Relaxed structures: GaAs0.9375P0.0625/In0.0625Al0.9375As0.0625P0.9375 on GaAs(001)

Each layer is strained to the substrate's lattice, and an alloy is one quasirandom cell.

A superlattice of the two layers (Al22As25Ga24In2P23), relaxed in r2SCAN:
96
Lattice="7.9917 0 0 0 7.9917 0 0 0 32.9049" pbc="T T T"
Ga 0 4.04 0.708
Ga 3.996 3.998 0.72
Ga 0 7.946 0.701
Ga 3.996 7.989 0.684
As 1.994 4.003 2.121
As 5.998 4.003 2.121
As 2.001 7.984 2.107
As 5.991 7.984 2.107
Ga 1.99 1.995 3.516
Ga 6.002 1.995 3.516
Ga 2.005 5.996 3.527
Ga 5.987 5.996 3.527
As 0 1.996 4.944
As 3.996 1.997 4.918
As 0 5.996 4.926
As 3.996 5.994 4.938
Ga 3.996 0.004 6.335
Ga 0 4.007 6.347
Ga 3.996 3.991 6.336
Ga 0 7.981 6.346
As 2.003 7.984 7.747
As 5.988 7.984 7.747
As 2.005 4.004 7.752
As 5.987 4.004 7.752
Ga 1.998 1.995 9.141
Ga 5.994 1.995 9.141
Ga 2.042 5.997 9.177
Ga 5.95 5.997 9.177
As 3.996 1.989 10.539
As 0 5.996 10.548
P 3.996 6.003 10.534
As 0 1.995 10.55
Ga 3.996 4.044 11.877
Ga 3.996 7.944 11.917
Ga 0 3.998 11.952
Ga 0 7.99 11.962
As 2.028 4.004 13.316
As 5.963 4.004 13.316
As 2.01 7.984 13.354
As 5.982 7.984 13.354
Ga 2.034 2.014 14.739
Ga 5.957 2.014 14.739
Ga 2.014 5.978 14.751
Ga 5.977 5.978 14.751
As 0 2.099 16.091
As 0 5.896 16.117
As 3.996 1.998 16.209
As 3.996 5.994 16.191
In 0 0.009 17.609
Al 0 3.99 17.622
Al 3.996 4.007 17.613
Al 3.996 7.98 17.619
P 2.005 4.003 18.945
P 5.987 4.003 18.945
P 2.099 7.984 19.027
P 5.893 7.984 19.027
Al 2.056 2.012 20.277
Al 5.935 2.012 20.277
Al 2.014 5.98 20.31
Al 5.977 5.98 20.31
As 0 1.997 21.615
P 3.996 2.009 21.647
P 0 5.994 21.615
P 3.996 5.983 21.64
Al 0 4.037 22.977
Al 3.996 4 22.951
Al 0 7.95 22.981
Al 3.996 7.987 22.954
P 2.015 4.003 24.267
P 5.977 4.003 24.267
P 2.004 7.985 24.29
P 5.988 7.985 24.29
Al 2.012 2.012 25.586
Al 5.98 2.012 25.586
Al 2.018 5.98 25.596
Al 5.974 5.98 25.596
P 3.996 1.997 26.934
P 0 2.094 26.855
P 0 5.899 26.858
P 3.996 5.994 26.935
In 0 0.002 28.28
Al 0 3.995 28.264
Al 3.996 4.002 28.255
Al 3.996 7.985 28.261
P 2.007 4.003 29.586
P 5.985 4.003 29.586
P 2.108 7.984 29.681
P 5.883 7.984 29.681
Al 2.062 2.018 30.921
Al 5.93 2.018 30.921
Al 2.02 5.973 30.955
Al 5.972 5.973 30.955
As 0 2 32.244
P 0 5.99 32.242
P 3.996 2.02 32.291
P 3.996 5.972 32.289
